Relaxed surfaces of CsBi6Hf12C6Ga3 (P-62m)

Miller indices refer to the conventional cell with roughly a = 5.7 Å, c = 21.4 Å. A slab's termination, or an adsorbate's site, needn't be the most stable one. Unless it was free, the lattice is the bulk crystal's, which may come from another functional.

A (11-20) slab (24 Bi, 24 C, 4 Cs, 12 Ga and 48 Hf atoms), relaxed in r2SCAN+rVV10 with the first 44 atoms held:
112
Lattice="10.0209 0 0 0 20.8873 0 0 0 29.8808" pbc="T T F"
Cs 5.01 0 13.013
C 1.67 7.023 13.013
C 5.01 7.027 13.013
C 8.351 7.023 13.013
C 1.67 13.864 13.013
C 5.01 13.86 13.013
C 8.351 13.864 13.013
Hf 0 5.825 13.981
Hf 3.344 5.825 13.975
Hf 6.677 5.825 13.975
Ga 0 10.444 13.979
Ga 3.342 10.444 13.976
Ga 6.678 10.444 13.976
Hf 0 15.062 13.981
Hf 3.344 15.062 13.975
Hf 6.677 15.062 13.975
Bi 1.697 3.356 14.925
Bi 8.324 3.356 14.925
Hf 1.672 8.268 14.94
Hf 5.01 8.268 14.943
Hf 8.349 8.268 14.94
Hf 1.672 12.619 14.94
Hf 5.01 12.619 14.943
Hf 8.349 12.619 14.94
Bi 1.697 17.531 14.925
Bi 8.324 17.531 14.925
Bi 5.01 3.356 14.972
Bi 5.01 17.531 14.972
Cs 0 0 15.905
C 0 7.027 15.905
C 3.34 7.023 15.905
C 6.681 7.023 15.905
C 0 13.86 15.905
C 3.34 13.864 15.905
C 6.681 13.864 15.905
Hf 1.666 5.825 16.867
Hf 5.01 5.825 16.874
Hf 8.354 5.825 16.867
Ga 1.668 10.444 16.868
Ga 5.01 10.444 16.872
Ga 8.353 10.444 16.868
Hf 1.666 15.062 16.867
Hf 5.01 15.062 16.874
Hf 8.354 15.062 16.867
Ga 0 10.444 8.706
Ga 3.333 10.444 8.718
Ga 6.688 10.444 8.718
Hf 1.668 8.245 9.344
Hf 8.353 8.245 9.344
Hf 5.01 8.251 9.343
Hf 1.668 12.642 9.344
Hf 5.01 12.636 9.343
Hf 8.353 12.642 9.344
C 0 7.015 10.15
C 3.34 7.027 10.154
C 6.681 7.027 10.154
C 0 13.872 10.15
C 3.34 13.861 10.154
C 6.681 13.861 10.154
Ga 1.663 10.444 11.139
Ga 5.01 10.444 11.142
Ga 8.358 10.444 11.139
Hf 1.667 5.826 11.155
Hf 5.01 5.833 11.151
Hf 8.354 5.826 11.155
Hf 1.667 15.061 11.155
Hf 5.01 15.055 11.151
Hf 8.354 15.061 11.155
Bi 3.332 3.373 11.778
Bi 6.689 3.373 11.778
Bi 3.332 17.515 11.778
Bi 6.689 17.515 11.778
Bi 0 3.338 11.863
Bi 0 17.549 11.863
Hf 0 8.285 12.109
Hf 3.338 8.286 12.107
Hf 6.683 8.286 12.107
Hf 0 12.602 12.109
Hf 3.338 12.601 12.107
Hf 6.683 12.601 12.107
Hf 0 8.302 17.749
Hf 3.339 8.301 17.748
Hf 6.682 8.301 17.748
Hf 0 12.586 17.749
Hf 3.339 12.586 17.748
Hf 6.682 12.586 17.748
Bi 3.327 3.384 18.046
Bi 6.693 3.384 18.046
Bi 3.327 17.504 18.046
Bi 6.693 17.504 18.046
Bi 0 3.393 18.106
Bi 0 17.494 18.106
C 1.67 7.099 18.784
C 5.01 7.101 18.775
C 8.351 7.099 18.784
C 1.67 13.788 18.784
C 5.01 13.787 18.775
C 8.351 13.788 18.784
Hf 0 5.946 19.678
Hf 3.348 5.937 19.672
Hf 6.673 5.937 19.672
Hf 0 14.942 19.678
Hf 3.348 14.95 19.672
Hf 6.673 14.95 19.672
Cs 5.01 0 19.821
Bi 1.689 4.012 21.327
Bi 8.332 4.012 21.327
Bi 1.689 16.875 21.327
Bi 8.332 16.875 21.327
Cs 0 0 21.441
Bi 5.01 4.092 21.419
Bi 5.01 16.795 21.419

A (11-22) slab (24 Bi, 24 C, 4 Cs, 12 Ga and 48 Hf atoms), relaxed in r2SCAN+rVV10 with the first 56 atoms held:
112
Lattice="10.0209 0 0 0 21.6737 0 0 0 30.3836" pbc="T T F"
Hf 0 3.039 12.538
Hf 3.344 3.04 12.532
Hf 6.677 3.04 12.532
Hf 0 10.101 12.49
Hf 3.339 10.102 12.488
Hf 6.682 10.102 12.488
Bi 1.697 0.407 12.789
Bi 5.01 0.395 12.834
Bi 8.324 0.407 12.789
Cs 0 18.585 12.838
C 5.01 11.041 13.749
Ga 0 7.49 13.769
Ga 3.342 7.491 13.766
Ga 6.678 7.491 13.766
C 1.67 11.045 13.751
C 8.351 11.045 13.751
Bi 0 14.827 13.83
Bi 3.313 14.84 13.785
Bi 6.708 14.84 13.785
Hf 1.672 5.137 14.115
Hf 5.01 5.136 14.117
Hf 8.349 5.137 14.115
C 0 3.683 14.713
C 3.34 3.679 14.712
C 6.681 3.679 14.712
Hf 0 11.94 15.004
Hf 3.344 11.942 14.998
Hf 6.677 11.942 14.998
Hf 1.666 2.268 15.32
Hf 5.01 2.266 15.326
Hf 8.354 2.268 15.32
Hf 1.672 9.33 15.276
Hf 5.01 9.329 15.278
Hf 8.349 9.33 15.276
Cs 5.01 17.813 15.625
Bi 0 21.296 15.622
Bi 3.313 21.309 15.577
Bi 6.708 21.309 15.577
C 0 10.268 16.537
C 3.34 10.272 16.538
C 6.681 10.272 16.538
Ga 1.668 6.719 16.553
Ga 5.01 6.718 16.557
Ga 8.353 6.719 16.553
Bi 1.697 14.068 16.573
Bi 5.01 14.055 16.618
Bi 8.324 14.068 16.573
Hf 0 4.364 16.905
Hf 3.339 4.365 16.902
Hf 6.682 4.365 16.902
C 1.67 2.907 17.5
C 5.01 2.911 17.501
C 8.351 2.907 17.5
Hf 1.666 11.17 17.785
Hf 5.01 11.168 17.792
Hf 8.354 11.17 17.785
Hf 1.668 6.633 8.731
Hf 5.01 6.638 8.731
Hf 8.353 6.633 8.731
Ga 0 8.941 8.706
Ga 3.335 8.936 8.728
Ga 6.686 8.936 8.728
C 0 5.236 9.175
C 3.34 5.244 9.18
C 6.681 5.244 9.18
Bi 3.318 1.312 9.723
Bi 6.703 1.312 9.723
Bi 0 1.244 9.798
Hf 1.664 3.818 9.822
Hf 5.01 3.825 9.819
Hf 8.356 3.818 9.822
Hf 1.669 10.903 9.896
Hf 5.01 10.902 9.897
Hf 8.352 10.903 9.896
Cs 5.01 19.613 9.882
Ga 1.66 8.265 11.031
Ga 5.01 8.264 11.036
Ga 8.36 8.265 11.031
C 0 11.895 10.998
C 3.341 11.892 10.999
C 6.68 11.892 10.999
Hf 0 5.919 11.406
Hf 3.337 5.921 11.403
Hf 6.683 5.921 11.403
C 5.01 4.458 11.95
C 1.671 4.454 11.952
C 8.35 4.454 11.952
Hf 1.669 12.725 12.304
Hf 5.01 12.727 12.307
Hf 8.352 12.725 12.304
Hf 0 1.521 17.991
Hf 3.346 1.516 17.983
Hf 6.675 1.516 17.983
Hf 0 8.541 17.954
Hf 3.34 8.541 17.953
Hf 6.681 8.541 17.953
Cs 0 17.188 19.137
Bi 1.686 20.936 19.111
Bi 5.01 20.912 19.099
Bi 8.335 20.936 19.111
C 1.67 9.412 19.257
C 5.01 9.411 19.254
C 8.351 9.412 19.257
Bi 3.335 13.166 19.641
Bi 6.686 13.166 19.641
Bi 0 13.136 19.656
Hf 3.344 10.268 20.448
Hf 6.677 10.268 20.448
Hf 0 10.261 20.454
Bi 5.01 11.341 22.742
Bi 1.683 11.401 22.708
Bi 8.338 11.401 22.708

A (11-21) slab (24 Bi, 24 C, 4 Cs, 12 Ga and 48 Hf atoms), relaxed in r2SCAN+rVV10 with the first 56 atoms held:
112
Lattice="10.0209 0 0 5.0104 21.0866 0 0 0 29.8012" pbc="T T F"
Hf 3.339 11.442 12.309
Hf 6.682 11.442 12.309
Hf 10.021 11.441 12.312
C 1.67 5.766 12.498
C 5.01 5.77 12.498
C 8.351 5.766 12.498
Bi 6.708 16.309 12.969
Bi 10.021 16.303 13.015
Bi 13.334 16.309 12.969
Hf 3.344 4.448 13.286
Hf 6.677 4.448 13.286
Hf 10.021 4.447 13.293
C 5.01 12.538 13.436
C 8.351 12.543 13.436
C 11.691 12.543 13.436
Bi 1.697 1.872 13.89
Bi 5.01 1.865 13.936
Bi 8.324 1.872 13.89
Ga 3.342 9.022 13.921
Ga 6.678 9.022 13.921
Ga 10.021 9.022 13.925
Cs 5.01 19.499 14.4
Hf 1.672 6.735 14.578
Hf 5.01 6.735 14.58
Hf 8.349 6.735 14.578
Hf 3.344 13.597 14.554
Hf 6.677 13.597 14.554
Hf 10.021 13.596 14.56
Hf 5.01 11.044 15.177
Hf 8.349 11.045 15.175
Hf 11.692 11.045 15.175
C 3.34 5.369 15.363
C 6.681 5.369 15.363
C 10.021 5.373 15.364
Bi 8.324 15.912 15.834
Bi 11.718 15.912 15.834
Bi 5.01 15.906 15.88
Hf 5.01 4.05 16.158
Hf 1.666 4.051 16.152
Hf 8.354 4.051 16.152
C 3.34 12.146 16.302
C 6.681 12.146 16.302
C 10.021 12.142 16.301
Bi 3.313 1.475 16.755
Bi 6.708 1.475 16.755
Bi 10.021 1.468 16.801
Ga 5.01 8.625 16.79
Ga 8.353 8.625 16.786
Ga 11.689 8.625 16.786
Cs 10.021 19.102 17.265
Hf 3.339 6.338 17.443
Hf 6.682 6.338 17.443
Hf 10.021 6.338 17.446
Hf 5.01 13.199 17.425
Hf 8.354 13.2 17.419
Hf 11.687 13.2 17.419
Ga 3.335 9.786 8.744
Ga 6.686 9.786 8.744
Ga 10.021 9.789 8.716
Hf 5.01 7.506 9.036
Hf 8.353 7.502 9.036
Hf 11.689 7.502 9.036
Hf 5.01 11.895 9.633
Hf 8.352 11.895 9.632
Hf 11.689 11.895 9.632
C 3.34 6.18 9.661
C 6.681 6.18 9.661
C 10.021 6.174 9.66
Hf 1.666 4.85 10.484
Hf 8.354 4.85 10.484
Hf 5.01 4.856 10.482
C 3.34 13.018 10.598
C 6.681 13.018 10.598
C 10.021 13.02 10.597
Bi 3.329 2.337 10.759
Bi 6.692 2.337 10.759
Bi 10.021 2.299 10.82
Ga 5.01 9.427 11.109
Ga 8.361 9.427 11.102
Ga 11.681 9.427 11.102
Cs 10.021 19.891 11.375
Hf 3.338 7.149 11.777
Hf 6.683 7.149 11.777
Hf 10.021 7.148 11.78
Hf 5.01 14.02 11.785
Hf 8.35 14.017 11.781
Hf 11.691 14.017 11.781
Hf 3.341 10.62 17.938
Hf 6.68 10.62 17.938
Hf 10.021 10.619 17.936
C 1.67 4.992 18.244
C 5.01 4.998 18.244
C 8.35 4.992 18.244
Hf 3.346 3.667 18.894
Hf 6.675 3.667 18.894
Hf 10.021 3.674 18.902
Bi 6.698 15.424 18.98
Bi 10.021 15.402 19.021
Bi 13.343 15.424 18.98
C 5.01 11.655 19.126
C 8.351 11.661 19.116
C 11.691 11.661 19.116
Hf 3.338 12.669 20.182
Hf 6.683 12.669 20.182
Hf 10.021 12.654 20.194
Bi 5.01 1.543 20.28
Bi 1.681 1.555 20.28
Bi 8.339 1.555 20.28
Cs 5.01 18.841 20.905
Bi 5.01 14.209 22.191
Bi 8.353 14.098 22.271
Bi 11.689 14.098 22.271

A (11-23) slab (24 Bi, 24 C, 4 Cs, 12 Ga and 48 Hf atoms), relaxed in r2SCAN+rVV10 with the first 62 atoms held:
112
Lattice="10.0209 0 0 5.0104 22.6184 0 0 0 30.7051" pbc="T T F"
Hf 3.339 8.694 12.587
Hf 6.682 8.694 12.587
Hf 10.021 8.693 12.589
Hf 5.01 11.318 12.638
Hf 8.354 11.32 12.633
Hf 11.687 11.32 12.633
Ga 3.342 5.945 13.533
Ga 6.678 5.945 13.533
Ga 10.021 5.944 13.536
Hf 1.672 3.566 13.589
Hf 5.01 3.565 13.591
Hf 8.349 3.566 13.589
C 3.34 2.046 14.002
C 6.681 2.046 14.002
C 10.021 2.05 14.004
C 5.01 9.47 13.954
C 8.351 9.473 13.956
C 11.691 9.473 13.956
Cs 10.021 17.069 13.979
Hf 1.666 0.571 14.431
Hf 5.01 0.568 14.437
Hf 8.354 0.571 14.431
Bi 5.01 20.526 14.405
Bi 8.324 20.544 14.362
Bi 11.718 20.544 14.362
Bi 3.313 13.235 14.458
Bi 6.708 13.235 14.458
Bi 10.021 13.217 14.501
Hf 5.01 7.583 15.26
Hf 8.349 7.584 15.258
Hf 11.692 7.584 15.258
Hf 3.344 10.21 15.304
Hf 6.677 10.21 15.304
Hf 10.021 10.208 15.31
Ga 1.668 4.835 16.204
Ga 5.01 4.834 16.208
Ga 8.353 4.835 16.204
Hf 3.339 2.456 16.26
Hf 6.682 2.456 16.26
Hf 10.021 2.455 16.263
C 3.34 8.363 16.627
C 6.681 8.363 16.627
C 10.021 8.36 16.626
C 1.67 0.936 16.674
C 5.01 0.94 16.675
C 8.351 0.936 16.674
Cs 5.01 15.959 16.65
Bi 6.708 19.434 17.033
Bi 13.334 19.434 17.033
Bi 8.324 12.125 17.129
Bi 11.718 12.125 17.129
Bi 10.021 19.416 17.077
Hf 5.01 22.077 17.109
Hf 8.354 22.079 17.103
Hf 11.687 22.079 17.103
Bi 5.01 12.108 17.172
Hf 3.339 6.474 17.93
Hf 6.682 6.474 17.93
Hf 10.021 6.473 17.932
Hf 5.01 9.098 17.981
Hf 8.354 9.101 17.975
Hf 11.687 9.101 17.975
Cs 10.021 19.721 8.313
Hf 1.669 5.719 8.429
Hf 5.01 5.721 8.428
Hf 8.352 5.719 8.429
Bi 3.315 0.358 8.665
Bi 6.706 0.358 8.665
C 3.339 4.287 8.715
C 6.682 4.287 8.715
C 10.021 4.279 8.704
Ga 3.337 7.983 8.669
Ga 6.684 7.983 8.669
Ga 10.021 7.988 8.657
Bi 10.021 0.259 8.75
Hf 1.663 2.796 9.158
Hf 5.01 2.803 9.156
Hf 8.358 2.796 9.158
Hf 5.01 9.759 10.07
Hf 8.351 9.758 10.07
Hf 11.69 9.758 10.07
Ga 1.665 7.036 10.922
Ga 5.01 7.035 10.924
Ga 8.356 7.036 10.922
Hf 3.338 4.665 11.001
Hf 6.683 4.665 11.001
Hf 10.021 4.666 11.003
C 3.34 10.636 11.273
C 6.68 10.636 11.273
C 10.021 10.64 11.27
C 1.671 3.141 11.354
C 5.01 3.143 11.353
C 8.35 3.141 11.354
Bi 6.698 21.697 11.546
Bi 13.344 21.697 11.546
Cs 5.01 18.181 11.572
Bi 10.021 21.674 11.64
Hf 3.343 1.648 11.758
Hf 6.678 1.648 11.758
Hf 10.021 1.652 11.765
C 1.67 7.207 19.285
C 5.01 7.206 19.28
C 8.351 7.207 19.285
Bi 3.333 10.913 20.029
Bi 6.688 10.913 20.029
Bi 10.021 10.929 20.004
Hf 10.021 7.973 20.549
Hf 3.344 7.96 20.553
Hf 6.676 7.96 20.553
Bi 5.01 8.797 22.939
Bi 8.34 8.909 22.892
Bi 11.702 8.909 22.892

A (10-10) slab (24 Bi, 24 C, 4 Cs, 12 Ga and 48 Hf atoms), relaxed in r2SCAN+rVV10:
112
Lattice="5.7855 0 0 0 20.8873 0 0 0 34.8055" pbc="T T F"
Bi 2.089 3.899 7.614
Bi 2.089 16.988 7.614
Hf 3.955 6.123 8.232
Hf 3.955 14.764 8.232
Hf 1.78 8.334 8.446
Hf 1.78 12.553 8.446
C 5.781 7.204 8.482
C 5.781 13.683 8.482
Cs 1.812 0 8.878
Bi 4.813 3.439 9.303
Bi 4.813 17.449 9.303
Ga 3.203 10.444 9.453
Hf 0.965 5.82 9.874
C 2.891 7.033 9.914
C 2.891 13.854 9.914
Hf 0.965 15.067 9.874
Hf 4.839 8.331 10.092
Hf 4.839 12.556 10.092
Ga 0.801 10.444 10.15
Bi 2.037 3.305 11.32
Bi 2.037 17.583 11.32
Hf 3.883 5.789 11.58
C 0.029 6.973 11.625
Hf 1.974 8.251 11.65
Hf 1.974 12.636 11.65
C 0.029 13.914 11.625
Hf 3.883 15.099 11.58
Ga 3.812 10.444 12.05
Bi 4.878 3.31 13.082
Bi 4.878 17.577 13.082
Hf 1.008 5.754 13.238
Hf 1.008 15.134 13.238
C 2.938 6.95 13.267
Hf 4.869 8.193 13.327
Ga 0.986 10.444 13.28
Hf 4.869 12.695 13.327
C 2.938 13.937 13.267
Cs 5.629 0 14.74
Bi 2.001 3.26 14.768
Bi 2.001 17.627 14.768
Hf 3.91 5.741 14.922
C 0.061 6.945 14.926
Hf 1.982 8.207 14.929
Hf 1.982 12.68 14.929
C 0.061 13.942 14.926
Hf 3.91 15.146 14.922
Ga 3.891 10.444 15.014
Bi 4.883 3.283 16.588
Hf 1.025 5.745 16.578
C 2.954 6.95 16.574
Hf 4.878 8.203 16.583
Ga 1.014 10.444 16.56
Hf 4.878 12.684 16.583
C 2.954 13.938 16.574
Hf 1.025 15.142 16.578
Bi 4.883 17.604 16.588
Bi 1.99 3.283 18.218
Hf 3.917 5.745 18.228
C 0.061 6.95 18.231
Hf 1.986 8.203 18.223
Ga 3.907 10.444 18.245
Hf 1.986 12.684 18.223
C 0.061 13.938 18.231
Hf 3.917 15.142 18.228
Bi 1.99 17.604 18.218
Ga 0.998 10.444 19.792
Hf 1.017 5.741 19.883
C 2.954 6.945 19.879
Hf 4.874 8.207 19.877
Hf 4.874 12.68 19.877
C 2.954 13.942 19.879
Hf 1.017 15.146 19.883
Bi 4.894 3.26 20.038
Bi 4.894 17.627 20.038
Cs 2.737 0 20.065
C 0.046 6.95 21.539
Hf 1.977 8.193 21.478
Ga 3.879 10.444 21.526
Hf 1.977 12.695 21.478
C 0.046 13.937 21.539
Hf 3.9 5.754 21.568
Hf 3.9 15.134 21.568
Bi 1.986 3.31 21.723
Bi 1.986 17.577 21.723
Ga 0.92 10.444 22.755
Hf 0.99 5.789 23.226
C 2.921 6.973 23.18
Hf 4.867 8.251 23.156
Hf 4.867 12.636 23.156
C 2.921 13.914 23.18
Hf 0.99 15.099 23.226
Bi 4.93 3.305 23.486
Bi 4.93 17.583 23.486
Hf 1.947 8.331 24.714
Ga 3.694 10.444 24.655
Hf 1.947 12.556 24.714
Hf 3.858 5.82 24.932
C 5.784 7.033 24.892
C 5.784 13.854 24.892
Hf 3.858 15.067 24.932
Ga 0.31 10.444 25.353
Bi 1.92 3.439 25.502
Bi 1.92 17.449 25.502
Cs 4.705 0 25.928
C 2.888 7.204 26.323
C 2.888 13.683 26.323
Hf 4.672 8.334 26.36
Hf 4.672 12.553 26.36
Hf 1.062 6.123 26.574
Hf 1.062 14.764 26.574
Bi 4.982 3.899 27.192
Bi 4.982 16.988 27.192

A (20-21) slab (30 Bi, 30 C, 5 Cs, 15 Ga and 60 Hf atoms), relaxed in r2SCAN+rVV10 with the first 53 atoms held:
140
Lattice="5.7855 0 0 2.8928 42.0739 0 0 0 29.7026" pbc="T T F"
Hf 1.928 11.733 12.638
Hf 6.754 25.926 12.656
C 5.786 12.97 12.785
C 2.893 27.119 12.8
Hf 3.855 14.16 12.924
Hf 4.823 28.351 12.947
Bi 4.806 2.341 13.165
Bi 1.913 16.607 13.248
Ga 6.752 30.511 13.206
Hf 0.962 4.789 13.489
Hf 4.823 32.671 13.465
C 2.893 5.979 13.628
C 2.893 33.903 13.613
Hf 4.82 7.215 13.775
Hf 6.754 35.097 13.756
Ga 0.963 9.375 14.038
Bi 1.913 23.272 14.047
Bi 4.852 37.548 14.05
Hf 4.82 11.535 14.293
Hf 3.855 25.727 14.311
C 2.893 12.771 14.443
C 5.786 26.916 14.457
Cs 2.893 40.881 14.45
Hf 0.962 13.96 14.589
Hf 7.713 28.152 14.607
Bi 1.96 2.139 14.85
Bi 4.806 16.415 14.853
Ga 3.856 30.313 14.863
Hf 3.861 4.59 15.144
Hf 7.713 32.472 15.125
C 5.786 5.784 15.287
C 5.786 33.709 15.272
Hf 1.93 7.016 15.435
Hf 3.855 34.898 15.411
Ga 3.859 9.176 15.694
Bi 4.806 23.08 15.652
Bi 7.698 37.346 15.735
Hf 1.93 11.336 15.953
Hf 6.748 25.527 15.977
C 5.786 12.568 16.101
C 2.893 26.717 16.116
Hf 3.861 13.762 16.244
Hf 4.82 27.954 16.263
Bi 4.806 1.937 16.535
Bi 1.96 16.213 16.538
Ga 6.749 30.113 16.525
Hf 0.962 4.392 16.798
Hf 4.82 32.274 16.781
C 2.893 5.581 16.945
Cs 5.786 19.545 16.938
C 2.893 33.51 16.93
Hf 4.82 6.817 17.094
Hf 6.748 34.699 17.077
Bi 2.075 3.202 7.98
Hf 3.904 5.59 8.561
Bi 4.927 24.348 8.603
C 5.738 6.658 8.884
Hf 1.751 7.786 8.954
Bi 4.878 2.839 9.411
Bi 2.056 16.69 9.44
Hf 6.838 26.521 9.365
Hf 1.751 12.109 9.469
Hf 3.918 14.341 9.589
C 5.745 13.222 9.661
C 2.88 27.587 9.687
Hf 4.665 28.719 9.748
Cs 6.485 41.224 9.71
Ga 3.179 9.844 10.085
Bi 1.959 23.811 10.14
Hf 0.917 5.176 10.161
Bi 4.934 37.616 10.178
C 2.856 6.367 10.305
Hf 4.663 33.093 10.269
Hf 6.832 35.321 10.421
C 2.877 34.217 10.479
Hf 4.793 7.649 10.582
Ga 6.189 30.83 10.629
Ga 0.776 9.752 10.828
Bi 4.825 16.829 11.042
Hf 3.847 26.104 10.968
Hf 4.797 11.861 11.074
C 2.86 13.178 11.104
C 5.771 27.321 11.111
Hf 6.712 14.381 11.246
Bi 2.011 2.511 11.354
Cs 1.856 20.154 11.362
Hf 7.717 28.593 11.362
Ga 3.765 30.709 11.607
Hf 3.85 4.972 11.837
Bi 7.75 37.796 11.832
Hf 7.714 32.826 11.863
C 5.767 34.125 11.927
C 5.774 6.152 11.997
Hf 1.928 7.413 12.146
Hf 3.842 35.343 12.078
Bi 4.876 23.447 12.283
Ga 3.776 9.539 12.678
Ga 0.894 9.008 17.05
Bi 4.872 37.181 17.405
Hf 4.822 11.127 17.581
C 2.882 12.389 17.728
Hf 3.848 25.293 17.651
C 5.77 26.511 17.806
Hf 0.958 13.57 17.891
Bi 2.03 22.835 17.884
Hf 1.931 27.804 17.866
Ga 3.766 29.92 18.129
Hf 7.716 32.042 18.374
Hf 3.815 4.161 18.482
Bi 4.913 16.012 18.456
Bi 1.889 1.74 18.583
C 5.75 5.358 18.624
C 5.767 33.316 18.621
Hf 1.901 6.676 18.661
Hf 3.842 34.538 18.759
Ga 3.661 8.785 18.91
Hf 1.897 10.888 19.143
Ga 6.195 29.806 19.108
C 2.885 26.42 19.249
Hf 6.846 25.296 19.287
C 5.747 12.171 19.423
Bi 4.986 22.954 19.455
Hf 4.668 27.544 19.458
Ga 6.064 8.692 19.631
Hf 3.803 13.356 19.567
Bi 7.781 36.871 19.571
Hf 4.665 31.92 19.981
C 2.882 33.064 20.046
Hf 1.013 4.19 20.139
C 2.846 5.304 20.073
Cs 5.334 40.221 20.058
Bi 4.956 1.786 20.227
Hf 4.642 6.424 20.263
Bi 1.926 15.738 20.271
Hf 6.84 34.133 20.355
Hf 4.642 10.746 20.764
C 2.842 11.872 20.843
Bi 4.971 36.339 21.103
Hf 1.017 12.958 21.157
Bi 4.932 15.317 21.733
